Relaxed structures: amorphous Ga91Zn9 oxide

A learned potential made each cell by melting and quenching, and DFT then relaxed it at 0 K.

A cell of the glass, with its volume free (Ga38O61Zn4), relaxed in r2SCAN+rVV10:
103
Lattice="10.5945 0 0 0 10.5945 0 0 0 10.5945" pbc="T T T"
Ga 8.892 1.917 0.03
O 10.421 7.934 0.248
Zn 9.415 9.605 0.186
O 4.814 2.73 0.354
O 5.871 6.887 0.573
O 2.08 6.387 0.664
Ga 3.993 6.705 0.739
O 10.003 0.724 0.922
Ga 3.053 2.469 0.935
O 7.908 3.244 0.871
O 0.16 3.996 1.202
O 8.721 6.353 1.236
Ga 7.374 7.685 1.255
O 5.435 9.715 1.384
Ga 7.01 0.085 1.549
Ga 6.184 3.127 1.487
O 1.635 9.296 1.538
Zn 8.961 4.51 1.815
Ga 0.874 0.386 1.948
Zn 10.516 7.014 1.984
O 8.154 9.298 2.036
O 1.869 1.865 2.236
O 2.953 4.077 2.266
O 6.53 1.567 2.466
O 3.875 7.594 2.517
O 5.72 4.465 2.681
Ga 1.123 3.81 2.83
O 6.601 7.477 3.077
Ga 2.491 8.727 3.074
Ga 5.145 8.877 3.075
O 0.49 5.657 3.288
Ga 4.126 4.084 3.746
O 9.615 7.841 3.66
O 8.262 4.778 3.776
O 0.658 10.475 3.754
Ga 6.553 5.727 3.884
O 3.666 9.941 3.903
O 10.425 3.029 3.999
Ga 7.883 8.724 4.012
O 6.389 9.923 4.033
Ga 6.169 1.245 4.265
O 4.571 2.263 4.298
O 1.632 7.857 4.4
Ga 9.346 6.146 4.466
Zn 0.632 1.477 4.84
O 2.515 4.412 4.843
Ga 0.062 9.035 4.751
O 5.055 5.414 4.926
Ga 1.558 6.05 4.916
O 7.692 1.88 5.013
Ga 3.645 0.787 5.117
Ga 8.943 3.303 5.15
O 7.73 6.968 5.234
O 8.889 9.687 5.317
O 2.273 1.726 5.834
O 10.485 5.742 5.783
O 5.221 0.51 6.156
Ga 8.407 0.618 6.23
O 9.901 1.73 6.3
O 0.738 9.147 6.442
Ga 2.63 3.453 6.51
O 4.181 7.851 6.54
O 8.452 4.253 6.641
Ga 4.591 6.013 6.645
O 2.024 6.452 6.815
Ga 7.625 7.23 7.061
Ga 2.364 8.306 7.116
Ga 5.054 9.408 7.176
O 6.874 8.904 7.323
O 1.024 3.765 7.402
O 3.88 4.485 7.385
Ga 0.464 5.591 7.533
O 3.228 9.964 7.499
O 7.407 0.924 7.708
O 6.151 6.262 7.683
Ga 5.65 1.527 7.854
Ga 0.039 2.271 7.932
O 9.32 7.257 7.893
Ga 10.354 8.894 7.97
O 3.847 2.073 8.116
Ga 7.856 3.841 8.306
O 6.127 3.215 8.545
Ga 2.655 0.745 8.65
O 0.902 0.916 8.677
O 1.347 8.331 8.74
O 9.294 10.068 8.771
Ga 7.419 9.926 8.901
O 5.452 10.315 8.959
O 9.252 2.791 9.053
Ga 4.226 3.682 9.185
O 0.098 5.564 9.335
O 7.852 5.359 9.432
Ga 6.132 6.03 9.546
Ga 9.18 6.697 9.848
O 4.435 5.399 9.902
O 2.426 3.476 10.042
O 7.825 8.259 10.055
O 3.592 8.278 10.279
O 3.089 0.63 10.502
O 7.564 0.569 10.466
Ga 1.705 8.134 10.524
Ga 4.382 9.92 10.481
Ga 1.284 4.814 10.566

A cell of the glass, with its volume free (Ga38O61Zn4), relaxed in r2SCAN+rVV10:
103
Lattice="10.7365 0 0 0 10.7365 0 0 0 10.7365" pbc="T T T"
Ga 2.78 1.185 0.248
O 5.451 0.696 0.331
O 0.596 6.572 0.378
O 0.996 0.809 0.492
O 5.254 7.628 0.491
Ga 9.751 5.483 0.626
Ga 5.734 9.435 0.723
Ga 6.006 2.43 0.764
O 8.47 6.712 0.936
O 7.835 2.836 1.044
O 7.52 9.364 1.131
O 1.894 3.868 1.294
O 5.079 3.966 1.324
O 10.027 9.244 1.276
Ga 4.844 5.994 1.384
Ga 0.673 7.914 1.587
O 1.836 9.234 2.006
Ga 0.447 10.676 2.024
O 3.192 1.41 2.081
Ga 8.524 8.058 2.141
O 4.678 9.676 2.203
O 9.85 4.556 2.28
Ga 8.98 2.923 2.432
O 3.378 6.705 2.416
O 10.064 1.423 2.618
O 5.859 1.967 2.805
Ga 2.386 2.971 2.764
O 5.968 5.712 2.955
Ga 4.569 0.561 3.105
O 10.373 7.393 3.095
Ga 3.34 8.607 3.104
Ga 5.364 3.831 3.181
Ga 10.308 5.617 3.718
O 3.571 4.086 3.772
O 7.619 8.172 3.777
Ga 2.734 5.843 3.961
O 8.133 3.006 4.073
Ga 6.137 7.064 4.207
O 0.413 10.37 4.151
O 1.67 2.156 4.281
O 3.27 10.253 4.267
Ga 9.827 0.978 4.401
O 1.138 4.867 4.366
O 2.112 7.666 4.396
O 4.761 8.205 4.456
O 8.159 0.261 4.565
Ga 6.837 1.74 4.756
O 5.426 0.534 4.851
Zn 0.336 8.454 4.892
Ga 1.934 0.464 5.047
O 5.75 3.54 5.024
Zn 7.601 4.639 5.059
O 9.211 5.713 5.117
Ga 7.98 9.299 5.248
Ga 1.069 3.395 5.647
Ga 4.86 9.701 5.636
O 10.26 2.164 5.704
O 3.491 5.898 5.746
O 6.553 6.181 5.732
Ga 4.18 4.163 5.949
O 9.481 8.703 6.084
Ga 2.854 7.62 6.179
O 6.604 9.262 6.475
O 7.374 2.044 6.612
O 2.722 3.213 6.606
O 2.107 0.472 6.844
O 1.204 8.279 6.771
Ga 9.027 2.921 6.905
Zn 9.699 5.842 6.958
O 3.892 8.919 6.98
O 0.005 4.163 7.059
O 8.08 4.607 7.359
Ga 6.464 5.558 7.446
O 5.188 4.226 7.577
O 4.751 1.33 7.747
Ga 6.1 2.619 7.831
Ga 10.219 8.617 7.808
Ga 2.858 1.832 7.928
Zn 2.272 9.57 8.14
Ga 6.801 8.657 8.207
O 10.393 6.843 8.44
O 9.547 2.209 8.515
O 5.985 6.985 8.484
Ga 0.296 3.662 8.85
O 1.274 2.082 8.917
O 8.514 8.926 8.862
O 0.35 9.816 8.906
O 2.731 7.688 9.061
O 1.712 4.809 9.241
Ga 4.903 0.383 9.32
Ga 1.281 6.594 9.337
O 5.718 9.478 9.439
Ga 0.077 0.783 9.517
O 6.7 2.597 9.562
Ga 4.436 7.208 9.596
O 3.119 10.724 9.563
O 3.599 2.538 9.942
Ga 8.506 2.531 10.053
O 9.725 4.104 10.155
O 9.15 0.732 10.438
O 4.067 5.587 10.422
Ga 2.935 4.158 10.545
Ga 8.773 9.694 10.558

A cell of the glass, with its volume free (Ga38O60Zn3), relaxed in r2SCAN+rVV10:
101
Lattice="10.5466 0 0 0 10.5466 0 0 0 10.5466" pbc="T T T"
O 8.644 8.97 0.017
O 1.537 5.091 0.456
O 0.296 7.69 0.611
Ga 10.259 4.506 0.661
O 6.949 0.736 0.795
O 5.378 3.072 0.944
Ga 8.876 7.223 0.943
Ga 3.153 0.255 0.993
Ga 0.032 1.203 1.046
O 5.017 6.014 1.016
O 1.85 1.367 1.591
Ga 4.024 7.577 1.568
O 10.448 3.049 1.727
Ga 7.98 9.931 1.686
O 2.844 9.2 1.836
O 9.509 5.73 1.908
Ga 1.323 8.204 2.082
O 9.589 0.153 2.242
Ga 5.147 4.466 2.164
Ga 2.04 5.086 2.246
O 7.843 8.092 2.201
Ga 6.264 1.773 2.258
O 4.434 0.771 2.352
O 2.563 6.809 2.403
O 3.406 4.042 2.639
O 5.313 8.204 2.706
Zn 2.856 2.148 3.029
O 7.949 2.627 3.103
O 6.547 5.339 3.108
O 6.885 0.07 3.249
Ga 9.784 3.172 3.427
Ga 5.153 9.913 3.389
Ga 6.803 7.162 3.486
O 5.477 2.999 3.623
O 0.825 4.834 3.616
O 0.362 7.92 3.592
Ga 10.007 6.187 3.845
Zn 8.689 0.652 4.231
Ga 7.162 3.95 4.22
O 8.513 7.025 4.526
O 10.319 1.939 4.623
O 9.047 4.465 4.649
O 1.729 0.092 4.86
O 2.673 2.646 4.882
Ga 0.541 9.188 4.937
O 4.461 9.502 5.03
Zn 1.925 4.541 5.249
Ga 4.554 3.184 5.306
O 6.103 7.141 5.261
O 9.436 9.675 5.388
Ga 1.175 1.709 5.808
O 6.436 3.867 5.933
O 7.884 1.022 6
O 3.747 4.78 5.991
O 0.43 5.938 5.964
Ga 3.019 9.995 6.084
Ga 7.797 7.109 6.208
O 1.825 8.48 6.176
O 5.045 1.689 6.255
Ga 5.351 8.478 6.347
Ga 9.688 4.518 6.433
Ga 6.866 2.251 6.81
O 0.921 3.489 6.828
Ga 1.327 7.005 7.136
Ga 9.021 10.48 7.055
O 2.556 0.949 7.24
O 7.01 8.448 7.218
O 8.519 5.802 7.282
O 0.043 0.979 7.508
O 8.721 3.251 7.522
Ga 4.238 5.657 7.515
O 4.193 7.482 7.498
O 4.506 9.901 7.532
Ga 4.375 1.285 7.959
O 9.384 8.833 8.053
Ga 2.134 3.723 8.329
O 2.397 5.586 8.291
O 7.821 0.255 8.565
O 6.049 1.984 8.618
Ga 10.073 2.544 8.631
O 3.845 3.102 8.619
Ga 1.6 0.697 8.837
O 5.496 5.285 8.841
O 1.076 7.719 8.775
Ga 8.248 4.868 8.897
Ga 7.593 9.007 8.933
Ga 4.204 8.821 9.039
O 1.295 2.476 9.375
O 10.028 4.517 9.398
Ga 10.366 8.893 9.627
O 3.482 0.114 9.704
Ga 5.472 3.511 9.66
Ga 7.587 1.611 9.847
O 5.916 8.405 9.765
O 7.385 3.603 9.925
Ga 1.873 6.599 9.987
O 7.874 6.372 10.085
Ga 6.025 6.571 10.129
O 9.42 1.762 10.179
O 0.78 10.352 10.215
O 3.394 7.643 10.274

A cell of the glass, with its volume free (Ga36O58Zn4), relaxed in r2SCAN+rVV10:
98
Lattice="10.5436 0 0 0 10.5436 0 0 0 10.5436" pbc="T T T"
Ga 5.4 4.95 0.167
O 10.374 7.971 0.282
O 2.39 9.313 0.45
O 9.89 0.059 0.467
Ga 1.522 7.186 0.634
O 6.93 9.556 0.679
O 6.695 6.323 0.768
O 4.155 6.161 0.887
Ga 5.42 7.676 0.937
O 8.497 4.07 1.226
O 4.796 0.931 1.422
O 2.89 3.624 1.428
O 1.812 0.9 1.586
Ga 9.93 9.155 1.65
O 5.803 4.069 1.819
Ga 3.329 10.297 1.778
O 4.451 8.705 2.146
Ga 7.411 5.344 2.242
O 1.793 6.328 2.217
Ga 1.736 2.547 2.315
Ga 3.317 5.256 2.261
Ga 7.141 10.3 2.326
Ga 5.596 2.346 2.391
O 7.416 1.599 2.455
O 0.164 3.515 2.639
O 9.027 6.442 2.571
Ga 8.814 2.887 2.742
O 0.803 8.799 2.708
Zn 0.154 5.603 2.847
O 8.573 9.236 2.915
O 6.609 6.701 3.603
O 7.79 4.139 3.736
Ga 8.271 7.593 3.77
O 3.064 10.174 3.836
O 6.156 9.993 3.879
O 3.868 5.007 3.957
Ga 4.634 8.992 3.952
O 5.063 1.979 4.142
O 2.13 2.435 4.152
Ga 1.215 9.468 4.269
O 9.594 2.132 4.389
Ga 5.273 5.89 4.639
Ga 0.486 3.29 4.687
O 0.411 5.199 4.769
Ga 3.435 1.263 4.862
O 4.43 7.552 5.033
Ga 6.308 0.822 5.224
Ga 7.424 3.934 5.509
O 9.087 7.638 5.454
O 0.074 10.362 5.467
Ga 9.145 1.003 5.79
O 1.666 8.489 5.798
O 7.797 10.239 5.92
O 7.41 2.15 5.971
O 4.779 0.298 6.081
O 5.898 4.882 6.088
Ga 10.035 6.099 6.055
Ga 3.049 7.411 6.242
O 2.364 0.852 6.512
O 0.901 3.237 6.508
O 8.606 5.016 6.508
Ga 2.569 3.935 6.801
Ga 8.177 8.684 6.761
O 2.805 5.748 6.941
Ga 1.168 10.018 6.939
O 4.074 2.867 7.027
O 6.91 7.426 7.278
O 9.643 1.42 7.543
Ga 3.895 0.98 7.554
O 3.894 8.358 7.567
O 0.224 6.657 7.684
Ga 7.463 5.614 7.91
Ga 5.261 3.979 7.956
O 7.074 3.729 8.188
Ga 0.475 2.612 8.271
Ga 5.377 7.546 8.299
Ga 8.151 2.26 8.436
O 9.011 8.924 8.394
O 1.974 4.001 8.624
O 5.592 5.738 8.729
Ga 1.612 5.806 8.673
O 1.356 9.614 8.677
O 4.005 0.249 9.168
O 7.174 0.933 9.178
O 9.567 3.252 9.243
Ga 9.787 7.426 9.153
O 8.563 6.037 9.334
Ga 3.152 8.956 9.257
O 1.549 1.707 9.483
O 2.447 7.166 9.561
O 4.723 3.509 9.704
Zn 8.37 10.121 9.839
O 5.014 8.448 9.85
Zn 2.905 2.993 10.119
Zn 5.644 0.297 10.231
O 0.543 5.575 10.295
Ga 1.12 0.157 10.38
Ga 9.46 4.707 10.356

A cell of the glass, with its volume free (Ga38O61Zn4), relaxed in r2SCAN+rVV10:
103
Lattice="10.6365 0 0 0 10.6365 0 0 0 10.6365" pbc="T T T"
O 2.458 1 0.03
O 9.844 5.468 0.049
Ga 10.361 7.204 0.069
O 4.081 3.001 0.19
Ga 6.705 10.486 0.245
O 7.275 1.604 0.284
O 5.969 8.251 0.266
Ga 2.589 5.703 0.482
Ga 3.184 9.985 0.497
O 1.573 4.141 0.722
Ga 5.478 4.192 0.971
O 1.363 6.972 1.015
Ga 7.309 7.085 1.012
O 10.338 1.128 1.184
O 1.365 9.659 1.218
O 7.112 5.197 1.258
O 3.679 8.342 1.338
Ga 8.734 2.054 1.369
O 9.091 7.758 1.413
O 4.067 5.415 1.588
Ga 3.81 1.943 1.681
O 6.867 10.024 2.07
O 4.112 0.2 2.169
Ga 5.293 8.834 2.189
Ga 1.881 8.173 2.44
Ga 0.948 0.38 2.467
O 5.232 2.979 2.52
Ga 1.436 3.626 2.498
O 2.12 1.926 2.57
O 6.368 7.38 2.643
O 8.428 2.452 3.096
Ga 9.458 7.47 3.212
Ga 3.662 5.617 3.388
O 0.006 4.193 3.459
O 0.535 7.568 3.71
O 2.073 9.689 3.65
O 8.488 5.93 3.795
O 3.048 7.267 3.79
Ga 8.853 4.036 3.944
O 2.457 4.346 3.916
Ga 7.084 9.973 3.93
O 10.563 0.42 3.967
Ga 6.665 6.265 4.034
Ga 3.711 10.457 4.024
O 5.256 9.452 4.078
Ga 5.646 3.373 4.29
O 5.187 5.192 4.277
O 8.464 8.698 4.321
Zn 9.252 1.403 4.968
O 7.264 3.931 5.022
O 7.405 0.711 5.133
Ga 0.847 4.248 5.194
Ga 1.954 7.294 5.327
Ga 1.056 10.33 5.33
O 2.778 0.608 5.402
O 4.887 2.265 5.565
O 6.488 7.291 5.583
O 9.627 3.515 5.761
O 0.895 5.914 6.048
Ga 8.226 7.83 5.952
O 1.564 2.965 6.304
O 1.431 8.762 6.328
Ga 3.175 2.101 6.441
O 10.371 0.411 6.498
Ga 6.173 1.112 6.463
O 3.424 6.582 6.55
Ga 7.962 4.552 6.694
O 8.878 6.241 6.688
Ga 5.225 6.723 6.813
O 5.496 10.201 7.076
O 6.104 5.102 7.172
Zn 0 2.276 7.359
O 8.384 8.887 7.393
Ga 10.475 6.156 7.655
O 6.405 2.253 7.914
Zn 2.653 5.374 7.871
O 3.269 1.143 8.059
O 3.619 3.646 8.073
Ga 9.344 10.349 8.073
O 9.036 1.496 8.279
Ga 5.436 3.816 8.284
O 5.571 7.767 8.325
Zn 1.465 8.846 8.293
O 8.501 4.143 8.401
O 0.868 4.902 8.521
Ga 4.397 10.373 8.48
O 0.112 7.526 8.884
Ga 7.291 8.3 8.86
O 0.242 10.128 9.102
O 0.943 2.426 9.249
Ga 7.818 2.425 9.24
O 3.2 9.053 9.267
Ga 2.917 2.399 9.432
O 3.517 6.138 9.603
O 7.891 9.855 9.62
O 7.882 6.831 9.792
O 6.32 4.045 9.884
Ga 4.46 7.704 9.882
Ga 0.159 4.004 10.036
Ga 8.083 4.965 10.142
O 4.948 10.628 10.25
Ga 0.627 0.808 10.257
O 9.115 3.205 10.595
